Relaxed structures: Sr4Au5Ge3

One point defect at a time was put into Sr4Au5Ge3: Au vacancy (site 1 of 5); He interstitial. The perfect cell has 36 atoms. Its lattice was held, and the atoms relaxed.

Sr4Au5Ge3 (Cm), relaxed in r2SCAN:
{"group": "Cm", "cell": {"a": 11.162, "b": 4.642, "c": 11.159, "beta": 91.53}, "sites": [["Au", "2a", 0.0016, 0.5, 0.2096], ["Au", "2a", 0.1877, 0, 0.5764], ["Au", "2a", 0.2789, 0.5, 0.4739], ["Au", "2a", 0.29, 0, 0.9926], ["Au", "2a", 0.4845, 0.5, 0.7212], ["Ge", "2a", 0.2218, 0.5, 0.0922], ["Ge", "2a", 0.3999, 0.5, 0.2684], ["Ge", "2a", 0.4142, 0, 0.7956], ["Sr", "2a", 0.0031, 0, 0.0009], ["Sr", "2a", 0.1998, 0, 0.2874], ["Sr", "2a", 0.2071, 0.5, 0.7776], ["Sr", "2a", 0.4788, 0, 0.5076]]}

Sr4Au5Ge3 (Cm), relaxed in PBEsol:
{"group": "Cm", "cell": {"a": 10.943, "b": 4.627, "c": 10.872, "beta": 92.89}, "sites": [["Au", "2a", 0.2066, 0, 0.5955], ["Au", "2a", 0.2891, 0, 0.9947], ["Au", "2a", 0.2936, 0.5, 0.4854], ["Au", "2a", 0.4764, 0.5, 0.7071], ["Au", "2a", 0.4978, 0, 0.2035], ["Ge", "2a", 0.2177, 0.5, 0.0932], ["Ge", "2a", 0.3971, 0, 0.7812], ["Ge", "2a", 0.3997, 0.5, 0.2688], ["Sr", "2a", 0.1949, 0.5, 0.7864], ["Sr", "2a", 0.2008, 0, 0.2939], ["Sr", "2a", 0.4949, 0, 0.4997], ["Sr", "2a", 0.4988, 0.5, 0.9941]]}

A neutral Au vacancy (site 1 of 5) in Sr4Au5Ge3 (Cm), 36-atom cell, relaxed in r2SCAN:
35
Lattice="-5.5809 -6.9628 -0.0493 -5.5809 6.9628 -0.0493 0.397 0 -11.1519" pbc="T T T"
Au -8.453 -2.316 -11.139
Au -2.84 0 -11.102
Au -8.453 2.316 -11.139
Ge -4.427 0 -9.023
Ge -4.337 -4.625 -8.883
Ge -4.337 4.625 -8.883
Sr -7.613 0 -8.724
Sr -2.03 -2.221 -8.612
Sr -2.03 2.221 -8.612
Au -5.138 -2.314 -8.108
Au -10.699 0 -8.08
Au -5.138 2.314 -8.108
Au -7.409 -2.341 -6.482
Au -7.409 2.341 -6.482
Sr -5.056 -4.563 -5.691
Sr -5.074 0 -5.723
Sr -5.056 4.563 -5.691
Au -8.491 0 -5.38
Au -2.771 -2.239 -5.349
Au -2.771 2.239 -5.349
Sr -7.683 -2.342 -3.268
Sr -7.683 2.342 -3.268
Sr -2.109 0 -3.214
Ge -9.955 0 -3.111
Ge -4.348 -2.294 -3.006
Ge -4.348 2.294 -3.006
Au -5.475 -4.628 -2.395
Au -5.532 0 -2.385
Au -5.475 4.628 -2.395
Ge -8.062 0 -1.109
Ge -2.461 -2.315 -1.02
Ge -2.461 2.315 -1.02
Sr -5.659 -2.329 -0.058
Sr -5.659 2.329 -0.058
Sr -0.055 0 -0.005

A neutral Au vacancy (site 1 of 5) in Sr4Au5Ge3 (Cm), 36-atom cell, relaxed in PBEsol:
35
Lattice="-5.4716 -6.9404 0.016 -5.4716 6.9404 0.016 0.517 0 -10.86" pbc="T T T"
Au -8.141 -2.321 -10.761
Sr -4.991 -2.337 -10.779
Sr -10.423 0 -10.784
Au -2.643 0 -10.815
Au -8.141 2.321 -10.761
Sr -4.991 2.337 -10.779
Ge -4.141 0 -8.681
Ge -3.956 -4.587 -8.457
Sr -7.249 0 -8.52
Ge -3.956 4.587 -8.457
Sr -1.769 -2.139 -8.414
Sr -1.769 2.139 -8.414
Au -4.875 -2.296 -7.688
Au -4.875 2.296 -7.688
Au -10.277 0 -7.627
Au -7.402 -2.349 -6.451
Au -7.402 2.349 -6.451
Sr -5.092 0 -5.452
Sr -5.065 -4.544 -5.4
Sr -5.065 4.544 -5.4
Au -2.853 -2.26 -5.269
Au -8.41 0 -5.274
Au -2.853 2.26 -5.269
Sr -7.507 -2.32 -3.167
Sr -2.04 0 -3.169
Sr -7.507 2.32 -3.167
Ge -4.228 -2.283 -2.881
Ge -9.727 0 -2.931
Ge -4.228 2.283 -2.881
Au -5.328 -4.614 -2.209
Au -5.369 0 -2.191
Au -5.328 4.614 -2.209
Ge -2.342 -2.311 -0.977
Ge -7.836 0 -1
Ge -2.342 2.311 -0.977

A neutral He interstitial in Sr4Au5Ge3 (Cm), 36-atom cell, relaxed in r2SCAN:
37
Lattice="-5.5809 -6.9628 -0.0493 -5.5809 6.9628 -0.0493 0.397 0 -11.1519" pbc="T T T"
Sr -5.227 2.321 -11.178
Au -8.415 -2.329 -11.147
Au -2.834 0.008 -11.097
Au -8.418 2.321 -11.138
Ge -4.322 0.021 -8.911
Ge -4.322 4.621 -8.911
Ge -4.242 -4.642 -8.847
Sr -1.985 -2.212 -8.761
Sr -7.566 -0.109 -8.81
Sr -2.016 2.321 -8.658
Au -5.113 -2.324 -8.091
Au -10.694 0.003 -8.141
Au -5.215 2.321 -8.061
Au -7.855 2.321 -6.931
Au -7.434 -2.326 -6.475
Au -1.853 0.005 -6.426
Sr -5.2 -4.642 -5.651
Sr -5.123 -0.046 -5.739
Sr -5.123 4.688 -5.739
Au -8.47 0.046 -5.398
Au -2.889 -2.367 -5.349
Au -2.915 2.321 -5.264
He -5.924 2.321 -4.878
Sr -7.672 -2.293 -3.267
Sr -7.725 2.321 -3.251
Sr -2.091 -0.028 -3.218
Ge -9.925 -0.003 -3.085
Ge -4.344 -2.318 -3.036
Ge -4.233 2.321 -2.896
Au -5.501 -4.642 -2.374
Au -5.471 0.018 -2.381
Au -5.471 4.623 -2.381
Ge -2.433 -2.322 -1.054
Ge -8.014 0.001 -1.103
Ge -2.378 2.321 -0.991
Sr -5.596 -2.328 -0.056
Sr -0.015 0.008 -0.006

A neutral He interstitial in Sr4Au5Ge3 (Cm), 36-atom cell, relaxed in PBEsol:
37
Lattice="-5.4716 -6.9404 0.016 -5.4716 6.9404 0.016 0.517 0 -10.86" pbc="T T T"
Au -8.115 -2.316 -10.775
Sr -4.938 -2.312 -10.793
Sr -10.41 -0.002 -10.777
Au -2.643 0.002 -10.791
Au -8.112 2.313 -10.787
Sr -4.943 2.313 -10.761
Ge -4.014 -4.627 -8.557
Sr -1.725 -2.275 -8.562
Sr -7.197 -0.039 -8.546
Ge -3.948 0.013 -8.471
Sr -1.75 2.313 -8.516
Ge -3.948 4.614 -8.471
Au -4.847 -2.311 -7.683
Au -10.319 -0.002 -7.667
Au -4.907 2.313 -7.655
Au -7.609 2.313 -6.659
Au -7.409 -2.313 -6.43
Au -1.937 -0.001 -6.446
Sr -5.15 -4.627 -5.419
Sr -5.127 -0.045 -5.432
Sr -5.127 4.672 -5.432
Au -2.92 -2.342 -5.268
Au -8.392 0.029 -5.252
Au -2.931 2.313 -5.241
He -5.822 2.313 -4.62
Sr -7.497 -2.305 -3.168
Sr -2.025 -0.009 -3.184
Sr -7.574 2.313 -3.101
Ge -4.229 -2.303 -2.915
Ge -9.701 -0.011 -2.899
Ge -4.121 2.313 -2.79
Au -5.335 -4.627 -2.203
Au -5.321 0.021 -2.199
Au -5.321 4.606 -2.199
Ge -2.329 -2.304 -1.011
Ge -7.801 -0.009 -0.995
Ge -2.268 2.313 -0.947
